Relaxed structures from a DFT study of the aqueous equilibrium [Pt(H2O)4]²⁺ + C2O4²⁻ ⇌ [Pt(C2O4)(H2O)2] + 2 H2O; ligand, in any protonation state: oxalate

They can include metastable forms and fragments. Learned potentials proposed many of the starting structures.

A dissolved species (2 C, 4 H, 6 O and 1 Pt atoms, singlet), relaxed in B3LYP-D4 in a continuum of water:
13
pbc="F F F"
Pt 0.03 -0.279 0.383
O 0.922 1.459 -0.055
C 0.762 1.834 -1.291
O 1.222 2.864 -1.76
C -0.082 0.86 -2.166
O -0.514 -0.198 -1.542
O -0.303 1.1 -3.343
O -0.905 -2.084 0.791
O 0.683 -0.288 2.353
H 0.445 0.527 2.831
H -1.876 -2.005 0.791
H -0.694 -2.77 0.131
H 0.311 -1.021 2.877

A dissolved species (2 C, 4 H, 6 O and 1 Pt atoms, singlet), relaxed in B3LYP-D4 in a continuum of water:
13
pbc="F F F"
Pt -0.211 0.157 0.25
O -0.423 -0.903 -1.435
C 0.706 -1.233 -1.992
O 0.799 -1.88 -3.024
C 1.977 -0.736 -1.239
O 1.738 -0.06 -0.154
O 3.096 -0.979 -1.664
O -2.257 0.307 0.559
O 0.146 1.247 1.978
H -2.529 -0.033 1.432
H -0.15 0.778 2.78
H -2.574 1.229 0.523
H -0.318 2.104 1.986

A dissolved species (2 C, 4 H, 6 O and 1 Pt atoms, singlet), relaxed in B3LYP-D4 in a continuum of water:
13
pbc="F F F"
Pt 0.367 -0.035 -0.297
O -0.298 0.818 1.387
C -1.406 0.304 1.834
O -1.978 0.68 2.846
C -1.979 -0.862 0.974
O -3.016 -1.426 1.288
O -1.271 -1.165 -0.075
O 0.992 -1.017 -2.016
O 2.052 1.157 -0.495
H 1.761 -0.593 -2.441
H 2.648 1.092 0.274
H 0.299 -1.054 -2.7
H 1.829 2.102 -0.579

A dissolved species (2 C, 4 H, 6 O and 1 Pt atoms, singlet), relaxed in B3LYP-D4 in a continuum of water:
13
pbc="F F F"
Pt -0.001 -0.124 0.361
O -1.127 -0.171 -1.294
C -0.699 0.611 -2.242
O -1.244 0.734 -3.328
C 0.594 1.408 -1.897
O 1.069 1.189 -0.706
O 1.097 2.172 -2.707
O 1.25 0.013 2.009
O -1.208 -1.469 1.38
H 1.582 -0.853 2.308
H -1.142 -2.369 1.011
H -0.982 -1.553 2.324
H 0.81 0.411 2.782

A dissolved species with 12 outer waters (2 C, 28 H, 18 O and 1 Pt atoms, singlet), relaxed in B3LYP-D4 in a continuum of water:
49
pbc="F F F"
Pt -0.162 -0.46 -0.297
O -0.093 -1.999 -1.611
C 1.053 -2.129 -2.216
O 1.301 -2.982 -3.053
C 2.122 -1.08 -1.792
O 1.739 -0.233 -0.903
O 3.247 -1.07 -2.295
O -2.112 -0.801 0.226
O -0.024 1.145 0.967
H -2.273 -0.749 1.227
H -0.068 0.863 1.932
H -2.705 -0.105 -0.182
H -0.76 1.821 0.806
O -2.607 -0.615 2.775
H -3.225 0.154 2.775
H -1.761 -0.278 3.148
O 4.254 1.498 -1.386
H 5.202 1.463 -1.189
H 4.025 0.596 -1.694
O 1.641 -1.748 3.059
H 2.448 -1.297 2.695
H 1.946 -2.221 3.848
O -2.767 0.658 -3.399
H -3.396 0.83 -4.115
H -2.656 -0.328 -3.378
O -0.081 0.247 3.438
H 0.577 -0.504 3.398
H 0.201 0.829 4.159
O 4.439 -2.789 -4.174
H 5.333 -2.418 -4.218
H 3.97 -2.222 -3.524
O -1.912 2.865 0.428
H -2.352 3.195 1.226
H -2.592 2.323 -0.041
O 3.755 -0.417 1.998
H 3.422 0.463 1.684
H 4.431 -0.21 2.661
O -3.557 1.133 -0.895
H -3.346 1.019 -1.864
H -4.523 1.1 -0.816
O -2.394 -2.043 -3.192
H -3.114 -2.437 -2.676
H -1.602 -2.124 -2.618
O -4.407 1.475 2.502
H -4.282 1.766 1.584
H -4.225 2.266 3.034
O 2.802 1.955 0.993
H 1.856 1.757 0.852
H 3.234 1.839 0.116
